Relaxed structures: R-3m BaGeF6(11-20) on P63/mmc SrCuAs(0001)

3 cells of BaGeF6(11-20) on 6 of SrCuAs(0001), with [0001] along [01-10]; the film is strained by +4.1% and +1.1% in the plane and −1.1% along its normal. The learned potential PET-MAD placed the film on the substrate, for up to three pairs of terminations. DFT then relaxed up to 6 Å on each side of the interface, with the rest of the substrate held and the rest of the film rigid, and the same atoms of each slab alone.

The strained slab of R-3m BaGeF6(11-20) alone (15 Ba, 90 F and 15 Ge atoms), relaxed in r2SCAN+rVV10:
120
Lattice="-6.363 -3.6737 0 6.363 -11.021 0 0 0 30.24" pbc="T T F"
F 5.996 -10.561 6.638
F -0.368 -9.337 6.636
F 4.529 -7.885 6.638
F -1.834 -6.66 6.637
F -0.368 -4.439 6.637
F -1.834 -1.761 6.639
F 0.519 -11.304 7.841
F 3.644 -10.816 7.846
Ge -1.099 -10.447 7.814
F -2.718 -9.591 7.847
F 0.518 -6.405 7.842
Ge -1.1 -5.549 7.814
F -2.718 -4.692 7.845
F 0.518 -1.507 7.841
Ge -1.1 -0.651 7.814
Ba 2.081 -8.61 7.979
Ba 2.082 -3.712 7.979
Ba -4.281 -2.488 7.979
F -1.737 -11.559 9.12
F 5.902 -10.56 9.118
F -0.461 -9.336 9.119
F -1.736 -6.662 9.12
F -0.46 -4.438 9.119
F -1.737 -1.763 9.12
F 1.507 -12.238 10.283
F 2.648 -9.89 10.285
F 1.506 -7.339 10.283
F -4.856 -6.115 10.282
F 2.649 -4.992 10.285
F -3.714 -3.768 10.285
F 3.742 -11.754 11.52
Ge 2.077 -11.065 11.536
F 0.413 -10.375 11.522
Ba 5.258 -9.227 11.466
Ba -1.105 -8.003 11.467
F 3.742 -6.855 11.522
Ge 2.077 -6.167 11.537
F -2.621 -5.631 11.52
F 0.412 -5.477 11.523
Ge -4.286 -4.942 11.536
F -5.952 -4.252 11.52
Ba -1.105 -3.105 11.467
F 1.522 -12.236 12.78
F 2.631 -9.898 12.782
F 1.522 -7.338 12.78
F -4.841 -6.113 12.78
F 2.631 -5 12.782
F -3.732 -3.775 12.782
F -1.662 -11.62 13.862
F 5.81 -10.505 13.864
F -0.553 -9.281 13.864
F -1.662 -6.722 13.862
F -0.553 -4.383 13.864
F -1.662 -1.824 13.862
F 0.564 -11.154 15.118
F 3.587 -10.972 15.119
Ge -1.105 -10.453 15.116
F -2.776 -9.748 15.119
Ba 2.076 -8.615 15.119
F 0.564 -6.256 15.118
Ge -1.105 -5.554 15.116
F -2.776 -4.849 15.119
Ba 2.076 -3.717 15.119
Ba -4.287 -2.492 15.119
F 0.564 -1.358 15.118
Ge -1.106 -0.656 15.116
F -1.66 -11.623 16.375
F 5.813 -10.51 16.377
F -0.55 -9.286 16.377
F -1.66 -6.725 16.375
F -0.55 -4.387 16.377
F -1.66 -1.827 16.375
F 1.519 -12.232 17.457
F 2.629 -9.893 17.459
F 1.519 -7.334 17.457
F -4.844 -6.11 17.457
F 2.629 -4.995 17.459
F -3.734 -3.77 17.459
F 3.744 -11.753 18.713
Ge 2.079 -11.065 18.703
F 0.414 -10.376 18.724
F 3.744 -6.855 18.713
Ge 2.079 -6.167 18.703
F -2.62 -5.631 18.713
F 0.414 -5.477 18.724
Ge -4.284 -4.942 18.703
F -5.949 -4.253 18.724
Ba 5.259 -9.227 18.773
Ba -1.104 -8.002 18.773
Ba -1.104 -3.104 18.773
F 1.511 -12.243 19.952
F 2.653 -9.895 19.956
F 1.511 -7.344 19.952
F -4.852 -6.12 19.952
F 2.653 -4.996 19.956
F -3.71 -3.772 19.956
F -1.739 -11.554 21.116
F 5.898 -10.554 21.123
F -0.465 -9.33 21.123
F -1.739 -6.655 21.116
F -0.465 -4.432 21.123
F -1.739 -1.757 21.116
Ba 2.082 -8.609 22.259
Ba 2.082 -3.711 22.259
Ba -4.281 -2.487 22.259
F 0.519 -11.301 22.39
F 3.644 -10.814 22.4
Ge -1.1 -10.446 22.424
F -2.719 -9.59 22.4
F 0.519 -6.403 22.39
Ge -1.1 -5.548 22.424
F -2.719 -4.691 22.4
F 0.519 -1.505 22.39
Ge -1.1 -0.65 22.424
F 5.998 -10.565 23.604
F -0.365 -9.34 23.604
F 4.532 -7.888 23.598
F -1.831 -6.664 23.598
F -0.365 -4.442 23.604
F -1.831 -1.765 23.598
